Relaxed structures: In0.1875Al0.125Ga0.6875As/In0.1875Al0.125Ga0.6875As0.8125P0.1875 on GaAs(001)

Each layer is strained to the substrate's lattice, and an alloy is one quasirandom cell.

A superlattice of the two layers (Al6As43Ga33In9P5), relaxed in r2SCAN:
96
Lattice="7.9917 0 0 0 7.9917 0 0 0 34.6368" pbc="T T T"
In 7.979 0.007 0.746
Ga 3.988 3.948 0.711
Ga 0.001 3.987 0.709
In 4.002 0.051 0.753
As 6.005 3.982 2.147
As 1.981 3.977 2.154
As 1.992 0.009 2.365
As 5.993 0.007 2.38
Ga 1.972 2.049 3.68
Ga 6.016 2.055 3.68
Ga 1.985 5.935 3.652
Ga 6.003 5.931 3.655
As 3.994 2.1 5.043
As 3.994 5.888 5.035
As 7.99 2.006 5.136
As 7.99 5.979 5.106
Ga 0.001 4.001 6.536
Ga 3.995 3.997 6.543
Al 0 7.981 6.56
In 3.995 7.987 6.557
As 1.995 3.986 7.948
As 5.999 3.995 7.949
As 1.899 7.985 8.093
As 6.09 7.988 8.091
Al 1.98 2.043 9.431
Ga 6.017 2.05 9.434
Ga 1.982 5.93 9.427
Ga 6.015 5.937 9.433
As 3.996 2.101 10.813
As 3.997 5.892 10.813
As 0.007 2.109 10.866
As 0.004 5.883 10.865
In 3.997 7.991 12.321
Ga 0 3.997 12.399
Ga 4.002 3.998 12.355
In 0.01 7.991 12.373
As 2.012 3.999 13.815
As 5.988 4 13.822
As 2.029 7.989 13.977
As 5.974 7.99 13.959
Ga 2.028 2.033 15.298
Ga 5.978 2.021 15.293
Ga 2.024 5.959 15.311
Ga 5.983 5.973 15.302
As 0.005 1.949 16.662
As 4.005 2.044 16.747
As 0.003 6.042 16.691
As 4.009 5.949 16.756
Ga 0.01 0.014 18.142
Ga 3.994 0.003 18.104
Al 4.042 3.993 18.235
In 7.961 3.98 18.252
As 5.97 0.02 19.537
As 2.03 0.022 19.571
As 2.11 3.985 19.71
P 5.893 3.977 19.693
Ga 5.956 5.991 20.937
Ga 5.919 2.001 21.02
Ga 2.039 6.031 21.023
Al 2.081 1.974 21.079
As 7.958 6.07 22.322
As 7.979 1.921 22.358
As 4.038 6 22.438
P 4.019 2.003 22.474
Ga 4.026 0.033 23.8
Ga 7.952 7.977 23.826
Ga 4.061 3.975 23.861
In 7.926 4.011 23.89
As 2.011 7.916 25.17
As 5.968 0.007 25.271
As 2.101 4.085 25.298
P 5.887 3.987 25.388
Ga 5.945 2.002 26.713
Ga 2.045 6.04 26.728
Ga 5.947 5.988 26.692
In 2.031 1.965 26.758
As 7.978 6.08 28.075
As 7.875 1.91 28.174
As 4.012 6.011 28.202
As 4.102 1.992 28.302
In 7.934 4.017 29.649
Ga 7.95 7.971 29.638
Al 4.057 4.023 29.653
Ga 4.024 7.971 29.672
As 1.991 0.008 31.06
As 2.098 3.989 31.081
P 5.891 4.012 31.126
As 5.988 7.974 31.125
Al 2.055 2.016 32.503
Ga 5.929 2.061 32.486
Ga 5.967 5.932 32.49
Ga 2.01 5.982 32.47
As 7.985 2.085 33.831
P 3.994 2.078 33.879
As 3.985 5.922 33.908
As 7.99 5.907 33.856
